RbCrSnSe4 (P1)

RbCrSnSe4 was modelled from RbCrSnSe4 (Pm; itself a constructed crystal) by rearranging the Cr and Sn atoms into a pattern of space group P1.

We optimised the atoms and lattice with plane-wave r2SCAN in VASP. We then ran the hybrid HSE06 (VASP) on the result.

Computing times, on virtual CPUs of a shared Intel Xeon server
Method | k-points | One run
r2SCAN (VASP) | 3×3×2 | not given
r2SCAN (GPAW) | 3×3×2 | 46 min on 8 CPUs
MGGAC (VASP) | 3×3×2 | not given
PBE0 (VASP) | 2×2×1 | not given
HSE06 (VASP) | 2×2×1 | not given
PBEsol+DMFT (w2dynamics) | 6×4×4 | not given
One run is the wall time to compute the 21-atom cell from scratch, at fixed geometry with those k-points, plus any analysis of its bands, orbitals and charges, which differs between methods. DMFT's k-points and times are for primitive cells, which can have fewer atoms, and one run covers its bands and all the iterations of its loop.

The spins were started parallel, and another order may lie lower.

The crystal is triclinic (P1). Its primitive cell in fractional coordinates:
a, b, c = 7.582, 9.341, 10.085 Å; α, β, γ = 107.44°, 79.93°, 113.59°
Cr 0.2442 0.5069 0.12
Cr 0.5654 0.5075 0.7844
Cr 0.4021 0.5059 0.4517
Sn 0.9037 0.5068 0.4523
Sn 0.7312 0.5072 0.1168
Sn 0.0735 0.5042 0.7853
Se 0.1042 0.6844 0.0541
Se 0.4322 0.6781 0.7061
Se 0.7468 0.6872 0.3852
Se 0.7031 0.3268 0.8494
Se 0.0576 0.3229 0.5171
Se 0.3739 0.3337 0.1983
Se 0.2673 0.6773 0.374
Se 0.5805 0.6815 0.038
Se 0.9127 0.6866 0.7201
Se 0.8947 0.3284 0.1826
Se 0.2292 0.3337 0.866
Se 0.5379 0.3357 0.5298
Rb 0.0214 0.0043 0.0115
Rb 0.3362 0.9997 0.6658
Rb 0.6549 0.0092 0.3281

In r2SCAN another ordering, of space group P1, lies 10 meV/atom lower.

Band gap (eV): r2SCAN gives 0.58, HSE06 gives 1.01
Formation energy (eV/atom): r2SCAN gives −0.869
Spin moment per atom (μB): r2SCAN gives 0.43, HSE06 gives 0.43
Volume per atom (Å³): r2SCAN gives 29.68

In r2SCAN the valence edge is mainly Se p; the conduction edge is mainly Sn s and Se p. PBE0 typically makes a semiconductor's gap 0.5 eV too wide. The hybrid PBE0 in the program VASP disagrees on the band gap, giving 1.67 eV. PBEsol in the program GPAW disagrees on the band gap, giving 0.02 eV. The machine-learned potential MACE-MPA-0 has no result, as it relaxes the crystal to another structure. Dynamical mean-field theory (PBEsol+DMFT in w2dynamics; U = 4.5 eV and J = 0.7 eV on Cr d; a static U of 3 eV on Se p) describes the paramagnet at 600 K. Such results depend on U and J, and a gap is typically 0.6 eV off. The paramagnet is an insulator, whose states are 23% Cr d just below the gap and 41% just above. It has a gap of about 1.0 eV and unscreened d moments of up to 3.3 μB.